Relaxed structures from a DFT study of S on O's site at the I2 stacking fault on (0001) in ZnO (P63mc)

They can include metastable forms and reference structures, such as a clean host or a free molecule. Learned potentials proposed many of the starting structures, and made any amorphous part.

A guest at one site (O119SZn120), relaxed in r2SCAN:
240
Lattice="9.7068 -5.6042 0 0 11.2085 0 -1.6178 -0.934 26.0828" pbc="T T T"
O 4.852 -2.802 1.955
O 8.09 -2.802 1.962
O 0.001 0 1.965
O 3.236 -0.002 1.962
O 6.471 0 1.958
O 1.617 2.802 1.962
O 4.854 2.802 1.955
O 8.088 2.802 1.962
O 0 5.602 1.955
O 3.236 5.604 1.958
O 6.471 5.602 1.962
O 1.619 8.407 1.962
Zn 6.469 -3.735 2.581
Zn 1.619 -0.935 2.591
Zn 4.856 -0.936 2.586
Zn 8.089 -0.932 2.586
Zn 0 1.868 2.591
Zn 3.238 1.869 2.581
Zn 6.469 1.866 2.586
Zn 1.618 4.672 2.585
Zn 4.851 4.668 2.586
Zn 8.089 4.669 2.59
Zn 0 7.469 2.581
Zn 3.238 7.471 2.586
O 6.467 -3.734 4.553
O 1.62 -0.935 4.568
O 4.859 -0.938 4.559
O 8.09 -0.928 4.559
O 0 1.869 4.568
O 3.24 1.87 4.554
O 6.466 1.865 4.559
O 1.617 4.676 4.559
O 4.848 4.666 4.559
O 8.088 4.669 4.567
O 0 7.466 4.553
O 3.241 7.469 4.559
Zn 4.853 -2.802 5.197
Zn 8.08 -2.797 5.176
Zn 0 -0.001 5.189
Zn 3.245 0.004 5.177
Zn 6.471 -0.001 5.195
Zn 1.627 2.807 5.177
Zn 4.854 2.802 5.197
Zn 8.089 2.791 5.176
Zn 0 5.603 5.197
Zn 3.236 5.604 5.195
Zn 6.462 5.608 5.176
Zn 1.618 8.396 5.177
O 8.071 -2.793 7.149
O 3.253 0.01 7.149
O 1.636 2.811 7.149
O 8.09 2.781 7.149
O 6.454 5.615 7.149
O 1.617 8.386 7.149
O 4.851 -2.801 7.171
O 0 0 7.173
O 6.471 0 7.169
O 4.856 2.803 7.171
O 0 5.601 7.171
O 3.235 5.604 7.169
Zn 1.646 -0.951 7.735
Zn 0 1.9 7.734
Zn 8.061 4.654 7.734
Zn 6.469 -3.735 7.805
Zn 4.855 -0.934 7.802
Zn 8.087 -0.933 7.802
Zn 3.237 1.869 7.805
Zn 6.471 1.866 7.802
Zn 1.619 4.671 7.802
Zn 4.851 4.67 7.802
Zn 0 7.469 7.805
Zn 3.236 7.47 7.802
O 1.661 -0.959 9.705
O 0 1.918 9.705
O 8.046 4.645 9.705
O 6.477 -3.739 9.783
O 4.856 -0.937 9.776
O 8.09 -0.931 9.776
O 3.23 1.865 9.783
O 6.468 1.867 9.776
O 1.617 4.673 9.776
O 4.851 4.668 9.776
O 0 7.478 9.783
O 3.239 7.471 9.776
Zn 0 0 10.136
Zn 4.855 -2.803 10.409
Zn 8.093 -2.8 10.416
Zn 3.235 -0.005 10.416
Zn 6.471 0 10.402
Zn 1.614 2.804 10.416
Zn 4.852 2.801 10.409
Zn 8.086 2.805 10.415
Zn 0 5.606 10.409
Zn 3.236 5.604 10.402
Zn 6.472 5.6 10.415
Zn 1.621 8.409 10.416
O 4.831 -2.789 12.393
O 8.039 -2.734 12.401
S 0 0.001 12.393
O 3.319 0.009 12.401
O 6.471 0 12.382
O 8.055 2.726 12.4
O 4.875 2.815 12.393
O 1.667 2.87 12.401
O 0 5.579 12.393
O 3.235 5.605 12.382
O 6.388 5.614 12.4
O 1.651 8.33 12.401
Zn 3.213 -1.855 13.03
Zn 6.417 -1.835 13.044
Zn 8.088 0.871 13.044
Zn 4.909 0.965 13.044
Zn 0 3.71 13.03
Zn 6.494 3.749 13.03
Zn 3.29 3.769 13.044
Zn 1.619 6.475 13.044
Zn 4.797 6.569 13.044
Zn 7.873 -4.546 13.128
Zn 1.833 1.059 13.128
Zn 0 9.093 13.127
O 3.223 -1.86 15.016
O 6.449 -1.858 15.027
O 4.873 0.949 15.027
O 8.092 0.911 15.027
O 0 3.722 15.015
O 3.258 3.746 15.027
O 6.484 3.744 15.015
O 1.615 6.515 15.027
O 4.834 6.554 15.027
O 8.039 -4.64 15.094
O 1.668 0.964 15.094
O 0 9.283 15.093
Zn 6.42 -3.706 15.705
Zn 8.085 -0.958 15.656
Zn 1.608 -0.927 15.654
Zn 4.834 -0.917 15.656
Zn 0 1.857 15.654
Zn 3.287 1.898 15.705
Zn 6.495 1.878 15.655
Zn 1.622 4.646 15.656
Zn 4.874 4.687 15.655
Zn 8.1 4.677 15.654
Zn 0 7.414 15.705
Zn 3.212 7.482 15.656
O 1.617 -0.932 17.635
O 4.849 -0.928 17.632
O 8.088 -0.94 17.632
O 0.001 1.867 17.635
O 6.479 1.871 17.632
O 1.62 4.664 17.632
O 4.859 4.676 17.632
O 8.091 4.672 17.635
O 3.229 7.475 17.632
O 6.457 -3.727 17.668
O 3.251 1.877 17.668
O 0.001 7.456 17.668
Zn 8.087 -4.668 18.259
Zn 3.232 -1.865 18.263
Zn 6.465 -1.856 18.275
Zn 1.621 0.936 18.258
Zn 4.868 0.935 18.275
Zn 8.083 0.923 18.274
Zn 0.001 3.732 18.263
Zn 3.243 3.749 18.275
Zn 6.476 3.739 18.263
Zn 1.625 6.527 18.275
Zn 4.84 6.539 18.275
Zn 0 9.338 18.258
O 8.089 -4.669 20.236
O 3.237 -1.867 20.238
O 6.471 -1.864 20.247
O 1.62 0.935 20.236
O 4.859 0.935 20.247
O 8.088 0.932 20.246
O 0.001 3.737 20.238
O 3.239 3.741 20.247
O 6.472 3.737 20.238
O 1.621 6.536 20.247
O 4.851 6.538 20.247
O 0.001 9.34 20.236
Zn 6.473 -3.736 20.864
Zn 1.617 -0.932 20.863
Zn 4.851 -0.933 20.872
Zn 8.092 -0.936 20.873
Zn 0.001 1.867 20.863
Zn 3.237 1.869 20.864
Zn 6.474 1.872 20.873
Zn 1.617 4.668 20.872
Zn 4.858 4.671 20.873
Zn 8.092 4.672 20.864
Zn 0.001 7.474 20.864
Zn 3.235 7.476 20.873
O 6.472 -3.736 22.839
O 1.618 -0.934 22.838
O 4.853 -0.934 22.845
O 8.09 -0.934 22.846
O 0.001 1.868 22.838
O 3.236 1.868 22.84
O 6.473 1.87 22.846
O 1.618 4.67 22.845
O 4.856 4.671 22.846
O 8.09 4.671 22.839
O 0.001 7.473 22.839
O 3.236 7.473 22.846
Zn 8.09 -4.67 23.467
Zn 3.234 -1.866 23.469
Zn 6.471 -1.869 23.467
Zn 1.618 0.934 23.466
Zn 4.854 0.936 23.467
Zn 8.091 0.935 23.469
Zn 0.001 3.734 23.469
Zn 3.237 3.736 23.468
Zn 6.475 3.738 23.472
Zn 1.617 6.539 23.467
Zn 4.856 6.54 23.469
Zn 0.001 9.341 23.467
O 8.09 -4.671 25.442
O 3.235 -1.867 25.442
O 6.471 -1.869 25.442
O 1.618 0.934 25.441
O 4.855 0.934 25.442
O 8.09 0.935 25.444
O 0.001 3.734 25.442
O 3.237 3.737 25.442
O 6.473 3.737 25.446
O 1.617 6.538 25.442
O 4.855 6.538 25.444
O 0 9.341 25.442
Zn 3.235 -3.736 26.065
Zn 6.473 -3.736 26.07
Zn -1.616 -0.934 26.073
Zn 1.618 -0.934 26.07
Zn 4.854 -0.934 26.067
Zn 0 1.867 26.07
Zn 3.236 1.868 26.065
Zn 6.471 1.868 26.07
Zn -1.617 4.669 26.065
Zn 1.619 4.67 26.067
Zn 4.854 4.67 26.07
Zn 0.001 7.473 26.07

A guest at one site (O119SZn120), relaxed in r2SCAN:
240
Lattice="9.7068 -5.6042 0 0 11.2085 0 -1.6178 -0.934 26.0828" pbc="T T T"
O 4.853 -2.801 1.966
O 8.09 -2.803 1.966
O 0 0 1.968
O 3.235 0 1.967
O 6.47 0 1.964
O 1.618 2.802 1.967
O 4.852 2.801 1.963
O 8.088 2.802 1.966
O 0.001 5.604 1.966
O 3.234 5.603 1.964
O 6.47 5.603 1.966
O 1.617 8.408 1.966
Zn 6.471 -3.736 2.59
Zn 1.618 -0.934 2.594
Zn 4.853 -0.934 2.594
Zn 8.088 -0.934 2.589
Zn 0 1.868 2.594
Zn 3.236 1.868 2.594
Zn 6.47 1.868 2.59
Zn 1.618 4.671 2.594
Zn 4.852 4.669 2.59
Zn 8.088 4.67 2.593
Zn -0.001 7.472 2.59
Zn 3.235 7.472 2.589
O 6.472 -3.737 4.564
O 1.618 -0.935 4.569
O 4.856 -0.935 4.569
O 8.09 -0.934 4.563
O 0 1.869 4.569
O 3.237 1.869 4.569
O 6.471 1.868 4.563
O 1.618 4.673 4.569
O 4.853 4.67 4.563
O 8.087 4.669 4.568
O 0 7.473 4.564
O 3.236 7.473 4.563
Zn 4.854 -2.806 5.192
Zn 8.086 -2.8 5.192
Zn -0.001 -0.001 5.19
Zn 3.238 -0.001 5.191
Zn 6.475 0.001 5.192
Zn 1.618 2.804 5.191
Zn 4.857 2.804 5.193
Zn 8.089 2.799 5.192
Zn -0.003 5.606 5.192
Zn 3.239 5.607 5.192
Zn 6.468 5.605 5.192
Zn 1.618 8.403 5.192
O 4.856 -2.81 7.165
O 8.084 -2.799 7.166
O -0.003 -0.002 7.166
O 3.241 -0.002 7.166
O 6.48 0.003 7.165
O 1.619 2.807 7.166
O 4.861 2.806 7.167
O 8.089 2.794 7.165
O -0.005 5.609 7.165
O 3.243 5.609 7.165
O 6.465 5.607 7.165
O 1.619 8.399 7.166
Zn 6.473 -3.738 7.805
Zn 1.619 -0.94 7.78
Zn 4.866 -0.941 7.777
Zn 8.092 -0.934 7.805
Zn -0.004 1.871 7.78
Zn 3.242 1.871 7.78
Zn 6.472 1.867 7.805
Zn 1.619 4.683 7.777
Zn 4.853 4.67 7.805
Zn 8.079 4.664 7.777
Zn 0 7.474 7.805
Zn 3.238 7.474 7.805
O 4.883 -0.95 9.747
O 1.62 4.702 9.747
O 8.064 4.655 9.747
O 6.48 -3.742 9.78
O 1.62 -0.937 9.755
O 8.1 -0.937 9.78
O -0.001 1.87 9.755
O 3.24 1.87 9.755
O 6.466 1.863 9.78
O 4.847 4.667 9.78
O 0.001 7.482 9.78
O 3.239 7.482 9.78
Zn -0.024 -0.015 10.334
Zn 3.264 -0.015 10.334
Zn 1.62 2.833 10.334
Zn 4.864 -2.804 10.411
Zn 8.096 -2.805 10.417
Zn 6.479 -0.006 10.411
Zn 4.85 2.799 10.417
Zn 8.083 2.8 10.411
Zn 0.004 5.613 10.411
Zn 3.236 5.613 10.411
Zn 6.467 5.599 10.411
Zn 1.62 8.413 10.417
O -0.04 -0.024 12.309
O 3.28 -0.024 12.309
O 1.62 2.851 12.309
O 4.863 -2.801 12.389
O 8.099 -2.806 12.4
O 6.477 -0.006 12.39
O 4.848 2.798 12.4
O 8.084 2.803 12.389
O 0.006 5.611 12.389
O 3.234 5.611 12.389
O 6.47 5.598 12.389
O 1.62 8.416 12.4
Zn 1.62 0.934 12.74
Zn 8.092 -4.678 13.027
Zn 3.244 -1.863 13.027
Zn 6.479 -1.871 13.031
Zn 4.855 0.927 13.027
Zn 8.091 0.934 13.014
Zn 0.009 3.74 13.027
Zn 3.231 3.74 13.027
Zn 6.468 3.734 13.031
Zn 1.62 6.545 13.031
Zn 4.855 6.539 13.014
Zn -0.004 9.345 13.027
O 8.008 -4.665 15.012
O 3.275 -1.941 15.012
O 6.454 -1.857 15.015
S 1.619 0.935 14.993
O 4.938 0.939 15.012
O 8.091 0.935 14.995
O 6.491 3.747 15.015
O -0.043 3.806 15.012
O 3.282 3.806 15.012
O 1.62 6.518 15.015
O 4.855 6.539 14.995
O -0.036 9.267 15.012
Zn 6.419 -3.711 15.657
Zn 1.619 -1.181 15.73
Zn 4.834 -0.922 15.65
Zn 8.042 -0.899 15.657
Zn 6.527 1.894 15.657
Zn -0.213 1.992 15.73
Zn 3.451 1.992 15.73
Zn 1.62 4.647 15.651
Zn 4.904 4.705 15.657
Zn 8.111 4.683 15.651
Zn -0.004 7.414 15.657
Zn 3.243 7.414 15.657
O 6.462 -3.731 17.635
O 4.852 -0.932 17.632
O 8.081 -0.927 17.635
O 6.482 1.873 17.636
O 1.619 4.668 17.632
O 4.863 4.678 17.635
O 8.092 4.672 17.632
O -0.001 7.462 17.636
O 3.238 7.462 17.636
O 1.619 -0.983 17.691
O -0.042 1.893 17.69
O 3.279 1.893 17.69
Zn 1.619 0.935 18.202
Zn 8.063 -4.68 18.29
Zn 3.259 -1.885 18.29
Zn 6.469 -1.866 18.267
Zn 4.881 0.924 18.29
Zn 8.09 0.935 18.279
Zn 6.475 3.738 18.267
Zn -0.003 3.765 18.29
Zn 3.241 3.765 18.29
Zn 1.619 6.536 18.267
Zn 4.854 6.539 18.279
Zn -0.021 9.323 18.29
O 6.472 -1.868 20.242
O 1.618 0.935 20.202
O 6.471 3.737 20.242
O 1.618 6.539 20.242
O 8.081 -4.674 20.26
O 3.244 -1.873 20.26
O 4.862 0.931 20.26
O 8.089 0.935 20.25
O 0 3.746 20.26
O 3.237 3.746 20.26
O 4.854 6.539 20.25
O -0.008 9.336 20.26
Zn 6.468 -3.731 20.881
Zn 1.618 -0.925 20.852
Zn 4.858 -0.936 20.885
Zn 8.084 -0.933 20.881
Zn 0.008 1.864 20.852
Zn 3.228 1.864 20.852
Zn 6.475 1.873 20.881
Zn 1.618 4.676 20.885
Zn 4.859 4.672 20.881
Zn 8.085 4.669 20.885
Zn 0.002 7.468 20.882
Zn 3.234 7.468 20.881
O 1.617 -0.931 22.832
O 0.001 1.867 22.832
O 3.233 1.867 22.833
O 6.47 -3.734 22.854
O 4.854 -0.934 22.856
O 8.086 -0.933 22.853
O 6.472 1.871 22.853
O 1.617 4.672 22.856
O 4.855 4.671 22.853
O 8.088 4.67 22.856
O 0 7.471 22.854
O 3.234 7.471 22.853
Zn 8.093 -4.667 23.471
Zn 3.23 -1.866 23.47
Zn 6.47 -1.867 23.483
Zn 1.617 0.934 23.467
Zn 4.849 0.938 23.47
Zn 8.089 0.935 23.48
Zn -0.001 3.731 23.47
Zn 3.236 3.731 23.47
Zn 6.472 3.737 23.483
Zn 1.617 6.538 23.483
Zn 4.853 6.539 23.48
Zn 0.004 9.343 23.471
O 8.09 -4.669 25.446
O 3.233 -1.867 25.445
O 1.616 0.934 25.442
O 4.851 0.935 25.445
O -0.001 3.734 25.445
O 3.235 3.735 25.445
O 0.001 9.342 25.447
O 6.471 -1.868 25.455
O 8.088 0.934 25.453
O 6.471 3.737 25.455
O 1.617 6.539 25.455
O 4.853 6.539 25.453
Zn 3.235 -3.733 26.076
Zn 6.472 -3.738 26.076
Zn -1.617 -0.933 26.075
Zn 1.617 -0.932 26.075
Zn 4.85 -0.933 26.072
Zn 0.001 1.867 26.075
Zn 3.233 1.867 26.073
Zn 6.469 1.867 26.076
Zn -1.616 4.669 26.076
Zn 1.617 4.668 26.072
Zn 4.851 4.669 26.076
Zn -0.001 7.475 26.076

A guest at one site (O119SZn120), relaxed in r2SCAN:
240
Lattice="9.7068 -5.6042 0 0 11.2085 0 -1.6178 -0.934 26.0828" pbc="T T T"
O -0.004 -0.004 1.946
O 6.476 -0.004 1.946
O 3.236 5.608 1.946
O 4.853 -2.81 1.953
O 8.083 -2.799 1.953
O 3.236 -0.005 1.959
O 1.615 2.803 1.958
O 4.857 2.803 1.958
O 8.095 2.806 1.953
O -0.006 5.606 1.953
O 6.478 5.606 1.953
O 1.619 8.398 1.953
Zn 6.472 -3.737 2.59
Zn 1.609 -0.941 2.569
Zn 4.863 -0.941 2.569
Zn 8.088 -0.935 2.592
Zn -0.01 1.863 2.569
Zn 3.236 1.867 2.574
Zn 6.481 1.862 2.569
Zn 1.617 4.68 2.569
Zn 4.855 4.68 2.569
Zn 8.09 4.67 2.592
Zn 0 7.471 2.59
Zn 3.236 7.47 2.592
O 1.6 -0.946 4.541
O 4.872 -0.946 4.541
O -0.018 1.857 4.541
O 6.49 1.857 4.541
O 1.618 4.691 4.541
O 4.854 4.691 4.541
O 6.472 -3.737 4.564
O 8.088 -0.934 4.567
O 3.236 1.867 4.556
O 8.09 4.67 4.567
O 0 7.471 4.564
O 3.236 7.47 4.567
Zn 3.236 -0.031 5.121
Zn 1.592 2.816 5.121
Zn 4.88 2.816 5.121
Zn 4.854 -2.805 5.195
Zn 8.087 -2.802 5.195
Zn 0.002 0 5.202
Zn 6.47 0 5.202
Zn 8.092 2.802 5.195
Zn -0.001 5.605 5.195
Zn 3.236 5.601 5.202
Zn 6.473 5.605 5.195
Zn 1.617 8.403 5.195
O 3.236 -0.046 7.088
O 1.578 2.824 7.088
O 4.893 2.824 7.088
O 4.849 -2.811 7.17
O 8.085 -2.795 7.17
O 0.018 0.009 7.181
O 6.454 0.009 7.181
O 8.093 2.809 7.17
O -0.009 5.603 7.17
O 3.236 5.583 7.181
O 6.48 5.603 7.17
O 1.622 8.398 7.17
Zn 3.236 1.867 7.534
Zn 6.471 -3.737 7.794
Zn 1.633 -0.94 7.807
Zn 4.838 -0.94 7.807
Zn 8.077 -0.928 7.8
Zn 0.004 1.883 7.807
Zn 6.467 1.883 7.807
Zn 1.606 4.658 7.807
Zn 4.865 4.658 7.807
Zn 8.101 4.676 7.8
Zn 0 7.471 7.794
Zn 3.236 7.457 7.8
O 6.471 -3.737 9.769
O 1.593 -1.014 9.787
O 4.878 -1.014 9.787
O 8.06 -0.918 9.779
O -0.081 1.886 9.787
S 3.235 1.868 9.79
O 6.552 1.886 9.787
O 1.561 4.731 9.787
O 4.91 4.731 9.787
O 8.118 4.687 9.779
O 3.236 7.438 9.779
O 0 7.472 9.769
Zn 4.852 -2.869 10.429
Zn 8.032 -2.768 10.429
Zn 0.032 0.018 10.406
Zn 6.439 0.018 10.407
Zn 8.146 2.836 10.429
Zn -0.059 5.636 10.429
Zn 3.236 5.567 10.406
Zn 6.53 5.636 10.429
Zn 1.619 8.339 10.428
Zn 3.235 -0.247 10.528
Zn 1.403 2.925 10.528
Zn 5.067 2.925 10.528
O 4.85 -2.828 12.411
O 8.069 -2.786 12.411
O 0.017 0.009 12.394
O 6.454 0.009 12.395
O 8.109 2.818 12.411
O -0.024 5.613 12.411
O 3.236 5.584 12.395
O 6.496 5.613 12.411
O 1.622 8.38 12.411
O 3.236 -0.06 12.49
O 1.567 2.831 12.49
O 4.905 2.831 12.49
Zn 8.112 -4.655 13.037
Zn 6.446 -1.857 13.038
Zn 8.066 0.949 13.038
Zn 1.616 6.51 13.038
Zn 4.856 6.51 13.038
Zn 0.026 9.352 13.037
Zn 3.236 -1.931 13.096
Zn 1.628 0.939 13.05
Zn 4.844 0.939 13.051
Zn 3.236 3.724 13.051
Zn -0.054 3.767 13.096
Zn 6.525 3.767 13.096
O 8.097 -4.665 15.019
O 6.463 -1.866 15.019
O 1.618 0.934 15.035
O 4.854 0.934 15.035
O 8.082 0.94 15.02
O 3.236 3.735 15.035
O 1.616 6.528 15.019
O 4.856 6.528 15.02
O 0.009 9.343 15.019
O 3.236 -1.89 15.063
O -0.018 3.746 15.063
O 6.49 3.746 15.063
Zn 6.472 -3.737 15.645
Zn 0.001 7.472 15.645
Zn 1.622 -0.933 15.663
Zn 4.85 -0.933 15.663
Zn 8.067 -0.922 15.668
Zn 0.004 1.87 15.663
Zn 3.236 1.867 15.663
Zn 6.468 1.87 15.663
Zn 1.618 4.665 15.663
Zn 4.855 4.665 15.663
Zn 8.112 4.682 15.667
Zn 3.236 7.446 15.668
O 6.472 -3.737 17.622
O 1.619 -0.934 17.637
O 4.853 -0.935 17.637
O 8.083 -0.931 17.639
O 0.001 1.868 17.637
O 3.236 1.867 17.637
O 6.471 1.868 17.637
O 1.618 4.669 17.637
O 4.854 4.669 17.637
O 8.096 4.673 17.639
O 0.001 7.472 17.622
O 3.236 7.465 17.639
Zn 8.089 -4.666 18.262
Zn 3.236 -1.872 18.258
Zn 6.469 -1.872 18.262
Zn 1.618 0.933 18.264
Zn 4.854 0.933 18.263
Zn 8.091 0.938 18.261
Zn -0.003 3.737 18.258
Zn 3.236 3.735 18.263
Zn 6.476 3.738 18.258
Zn 1.614 6.537 18.262
Zn 4.859 6.537 18.261
Zn 0.004 9.337 18.262
O 8.09 -4.669 20.236
O 3.236 -1.869 20.233
O 6.471 -1.87 20.235
O 1.619 0.934 20.238
O 4.854 0.934 20.237
O 8.091 0.935 20.234
O 0 3.736 20.233
O 3.236 3.735 20.237
O 6.474 3.737 20.233
O 1.617 6.537 20.235
O 4.856 6.538 20.234
O 0.002 9.339 20.236
Zn 6.472 -3.737 20.863
Zn 1.62 -0.935 20.863
Zn 4.853 -0.935 20.861
Zn 8.09 -0.934 20.859
Zn 0.001 1.869 20.863
Zn 3.236 1.868 20.864
Zn 6.472 1.869 20.86
Zn 1.618 4.669 20.861
Zn 4.855 4.669 20.859
Zn 8.091 4.671 20.86
Zn 0.001 7.472 20.864
Zn 3.237 7.471 20.859
O 6.472 -3.738 22.836
O 1.619 -0.934 22.837
O 4.853 -0.934 22.836
O 8.09 -0.934 22.833
O 0.001 1.867 22.837
O 3.236 1.867 22.838
O 6.472 1.867 22.833
O 1.618 4.669 22.836
O 4.854 4.67 22.833
O 8.091 4.67 22.835
O 0 7.472 22.836
O 3.237 7.472 22.833
Zn 8.09 -4.671 23.463
Zn 3.236 -1.87 23.462
Zn 6.473 -1.868 23.458
Zn 1.619 0.933 23.465
Zn 4.855 0.934 23.462
Zn 8.089 0.933 23.46
Zn 0 3.736 23.462
Zn 3.237 3.736 23.462
Zn 6.472 3.735 23.458
Zn 1.619 6.538 23.458
Zn 4.854 6.537 23.46
Zn 0.001 9.34 23.463
O 8.089 -4.67 25.437
O 3.236 -1.871 25.437
O 6.473 -1.869 25.431
O 1.618 0.933 25.441
O 4.855 0.934 25.437
O 8.09 0.933 25.434
O -0.001 3.736 25.437
O 3.238 3.736 25.437
O 6.471 3.735 25.431
O 1.619 6.539 25.431
O 4.854 6.537 25.434
O 0.001 9.338 25.438
Zn 6.469 -3.735 26.062
Zn 1.619 -0.936 26.064
Zn 4.856 -0.936 26.056
Zn 8.087 -0.933 26.063
Zn -0.001 1.868 26.064
Zn 3.238 1.868 26.064
Zn 6.474 1.869 26.062
Zn 1.619 4.672 26.056
Zn 4.857 4.671 26.062
Zn 8.087 4.668 26.056
Zn 0.001 7.468 26.062
Zn 3.236 7.468 26.063
